Relaxed structures: Y4N2S2Se

Films of Y4N2S2Se with (010) faces were cut to different thicknesses. Each has the bulk's composition, and bare surfaces. Indices refer to the conventional cell of the ordered crystal (C2/m). The in-plane lattice was held at the bulk's, and all atoms relaxed.

The (010) surface of Y4N2S2Se (C2/m), 3.8 Å film, relaxed in HSE06:
18
Lattice="10.3675 0.0106 0 -1.9154 9.8217 0 0 0 14.9062" pbc="T T F"
Se 4.226 4.916 5.289
S 2.186 0.924 6.315
S 6.266 8.908 6.315
Y 7.089 3.912 6.892
Y 1.364 5.921 6.892
Y 3.865 2.814 7.012
Y 4.587 7.019 7.012
N 8.726 2.632 7.428
N -0.274 7.201 7.428
N 5.867 2.295 7.478
N 2.585 7.537 7.478
Y 0.361 2.102 7.894
Y 8.091 7.73 7.894
Y 7.505 1.015 8.014
Y 0.947 8.817 8.014
S 2.04 3.992 8.591
S 6.412 5.84 8.591
Se 0 0 9.617

The (010) surface of Y4N2S2Se (C2/m), 3.8 Å film, relaxed in PBEsol:
18
Lattice="10.2491 -0.0002 0 -1.9037 9.7502 0 0 0 14.9062" pbc="T T F"
Se 4.173 4.875 5.261
S 2.132 0.89 6.326
S 6.214 8.86 6.326
Y 7.015 3.885 6.867
Y 1.331 5.865 6.867
Y 3.801 2.793 6.975
Y 4.545 6.957 6.975
N 5.795 2.27 7.449
N 2.55 7.48 7.449
N 8.626 2.605 7.457
N -0.281 7.145 7.457
Y 0.372 2.082 7.931
Y 7.974 7.668 7.931
Y 7.407 0.99 8.039
Y 0.938 8.76 8.039
S 2.041 3.985 8.58
S 6.305 5.765 8.58
Se 0 0 9.645

The (010) surface of Y4N2S2Se (C2/m), 3.8 Å film, relaxed in r2SCAN:
18
Lattice="10.3864 0.0166 0 -1.9131 9.8311 0 0 0 14.9062" pbc="T T F"
Se 4.237 4.924 5.281
S 2.185 0.916 6.316
S 6.288 8.931 6.316
Y 7.104 3.922 6.875
Y 1.37 5.926 6.875
Y 3.869 2.817 7.001
Y 4.604 7.031 7.001
N 8.744 2.642 7.436
N -0.271 7.206 7.436
N 5.879 2.298 7.47
N 2.594 7.549 7.47
Y 0.367 2.107 7.905
Y 8.106 7.74 7.905
Y 7.519 1.019 8.031
Y 0.954 8.829 8.031
S 2.052 4.007 8.591
S 6.422 5.84 8.591
Se 0 0 9.625

The (010) surface of Y4N2S2Se (C2/m), 5.7 Å film, relaxed in HSE06:
27
Lattice="10.3675 0.0106 0 -1.9154 9.8217 0 0 0 16.8123" pbc="T T F"
Se 4.226 4.916 6.266
S 2.731 1.266 6.497
S 5.721 8.566 6.497
Y 0.185 2.199 6.614
Y 8.267 7.633 6.614
N 8.48 2.283 6.658
Y 6.779 3.567 6.695
Y 1.673 6.266 6.695
N -0.028 7.549 6.658
Se 0 0 8.406
Y 7.69 0.919 8.406
N 5.989 2.559 8.406
Y 3.715 2.861 8.406
S 0.973 4.119 8.406
S 7.479 5.713 8.406
Y 4.738 6.971 8.406
N 2.463 7.273 8.406
Y 0.762 8.914 8.406
Y 6.779 3.567 10.117
Y 1.673 6.266 10.117
Y 0.185 2.199 10.198
N 8.48 2.283 10.154
N -0.028 7.549 10.154
Y 8.267 7.633 10.198
S 2.731 1.266 10.315
S 5.721 8.566 10.315
Se 4.226 4.916 10.546

The (010) surface of Y4N2S2Se (C2/m), 5.7 Å film, relaxed in PBEsol:
27
Lattice="10.2491 -0.0002 0 -1.9037 9.7502 0 0 0 16.8123" pbc="T T F"
Se 4.173 4.875 6.272
S 2.719 1.252 6.509
S 5.626 8.498 6.509
Y 0.201 2.177 6.623
Y 8.145 7.573 6.623
N 8.371 2.23 6.662
Y 6.708 3.559 6.698
Y 1.637 6.191 6.698
N -0.026 7.52 6.662
Se 0 0 8.406
Y 7.591 0.901 8.406
N 5.922 2.56 8.406
Y 3.665 2.85 8.406
S 0.95 4.085 8.406
S 7.396 5.665 8.406
Y 4.68 6.9 8.406
N 2.424 7.19 8.406
Y 0.754 8.849 8.406
Y 6.708 3.559 10.115
Y 1.637 6.191 10.115
Y 0.201 2.177 10.189
N 8.371 2.23 10.151
N -0.026 7.52 10.151
Y 8.145 7.573 10.189
S 2.719 1.252 10.303
S 5.626 8.498 10.303
Se 4.173 4.875 10.541

The (010) surface of Y4N2S2Se (C2/m), 5.7 Å film, relaxed in r2SCAN:
27
Lattice="10.3864 0.0166 0 -1.9131 9.8311 0 0 0 16.8123" pbc="T T F"
Se 4.237 4.924 6.262
S 2.754 1.262 6.494
S 5.719 8.586 6.494
Y 0.197 2.2 6.606
Y 8.276 7.648 6.606
N 8.502 2.289 6.652
Y 6.798 3.584 6.687
Y 1.675 6.263 6.687
N -0.028 7.558 6.652
Se 0 0 8.406
Y 7.703 0.922 8.406
N 6.007 2.573 8.406
Y 3.729 2.866 8.406
S 0.972 4.122 8.406
S 7.502 5.726 8.406
Y 4.745 6.982 8.406
N 2.467 7.275 8.406
Y 0.77 8.925 8.406
Y 6.798 3.584 10.125
Y 1.675 6.263 10.125
Y 0.197 2.2 10.206
N 8.502 2.289 10.16
N -0.028 7.558 10.16
Y 8.276 7.648 10.206
S 2.754 1.262 10.318
S 5.719 8.586 10.318
Se 4.237 4.924 10.551

The (010) surface of Y4N2S2Se (C2/m), 7.6 Å film, relaxed in HSE06:
36
Lattice="10.3675 0.0106 0 -1.9154 9.8217 0 0 0 18.7185" pbc="T T F"
Se 4.226 4.916 6.155
S 2.835 1.037 6.471
S 5.617 8.796 6.471
Y 0.291 2.071 6.718
N 8.603 2.468 6.733
N -0.15 7.365 6.733
Y 8.161 7.761 6.718
Y 6.972 3.869 6.785
Y 1.48 5.963 6.785
Y 3.911 2.787 8.111
Y 4.541 7.045 8.111
Y 7.706 1.145 8.294
N 6.1 2.74 8.339
N 2.352 7.092 8.339
Y 0.746 8.687 8.294
S 1.125 3.84 8.454
S 7.327 5.992 8.454
Se 0 0 8.554
Se 4.226 4.916 10.165
S 3.101 1.076 10.265
S 5.351 8.756 10.265
N 8.494 2.187 10.379
Y 6.888 3.782 10.425
Y 1.564 6.05 10.425
N -0.042 7.645 10.379
Y 0.315 2.129 10.607
Y 8.137 7.703 10.607
Y 7.622 1.058 11.933
Y 0.83 8.775 11.933
N 5.991 2.459 11.985
Y 3.935 2.845 12
Y 4.517 6.987 12
N 2.461 7.373 11.985
S 1.391 3.88 12.248
S 7.061 5.953 12.248
Se 0 0 12.563

The (010) surface of Y4N2S2Se (C2/m), 7.6 Å film, relaxed in PBEsol:
36
Lattice="10.2491 -0.0002 0 -1.9037 9.7502 0 0 0 18.7185" pbc="T T F"
Se 4.173 4.875 6.188
S 2.829 1.021 6.491
S 5.517 8.73 6.491
Y 0.306 2.047 6.726
N 8.495 2.429 6.738
N -0.15 7.321 6.738
Y 8.04 7.703 6.726
Y 6.896 3.86 6.799
Y 1.449 5.89 6.799
Y 3.851 2.773 8.136
Y 4.494 6.977 8.136
Y 7.609 1.12 8.3
Y 0.737 8.63 8.3
N 6.034 2.739 8.36
N 2.311 7.011 8.36
S 1.098 3.803 8.473
S 7.247 5.947 8.473
Se 0 0 8.55
S 3.074 1.072 10.246
Se 4.173 4.875 10.168
S 5.271 8.679 10.246
N 8.387 2.136 10.359
Y 6.813 3.755 10.418
Y 1.532 5.995 10.418
N -0.042 7.614 10.359
Y 0.322 2.102 10.583
Y 8.024 7.648 10.583
Y 7.525 1.015 11.92
Y 0.82 8.735 11.92
N 5.927 2.446 11.981
Y 3.867 2.828 11.993
Y 4.479 6.922 11.993
N 2.419 7.304 11.981
S 1.344 3.854 12.227
S 7.001 5.896 12.227
Se 0 0 12.531

The (010) surface of Y4N2S2Se (C2/m), 7.6 Å film, relaxed in r2SCAN:
36
Lattice="10.3864 0.0166 0 -1.9131 9.8311 0 0 0 18.7185" pbc="T T F"
Se 4.237 4.924 6.153
S 2.857 1.039 6.463
S 5.617 8.809 6.463
Y 0.298 2.074 6.707
N 8.619 2.471 6.725
N -0.145 7.377 6.725
Y 8.175 7.773 6.707
Y 6.986 3.881 6.774
Y 1.488 5.967 6.774
Y 3.919 2.795 8.113
Y 4.555 7.053 8.113
Y 7.717 1.143 8.291
N 6.113 2.749 8.339
N 2.36 7.099 8.339
Y 0.757 8.704 8.291
Se 0 0 8.542
S 1.115 3.849 8.454
S 7.358 5.999 8.454
Se 4.237 4.924 10.176
S 3.122 1.075 10.265
S 5.351 8.772 10.265
N 8.51 2.192 10.38
Y 6.906 3.797 10.428
Y 1.567 6.051 10.428
N -0.037 7.656 10.38
Y 0.318 2.129 10.605
Y 8.155 7.718 10.605
Y 7.637 1.059 11.944
Y 0.836 8.788 11.944
N 6.004 2.47 11.993
Y 3.938 2.849 12.012
Y 4.535 6.998 12.012
N 2.469 7.378 11.993
S 1.38 3.885 12.255
S 7.093 5.963 12.255
Se 0 0 12.565
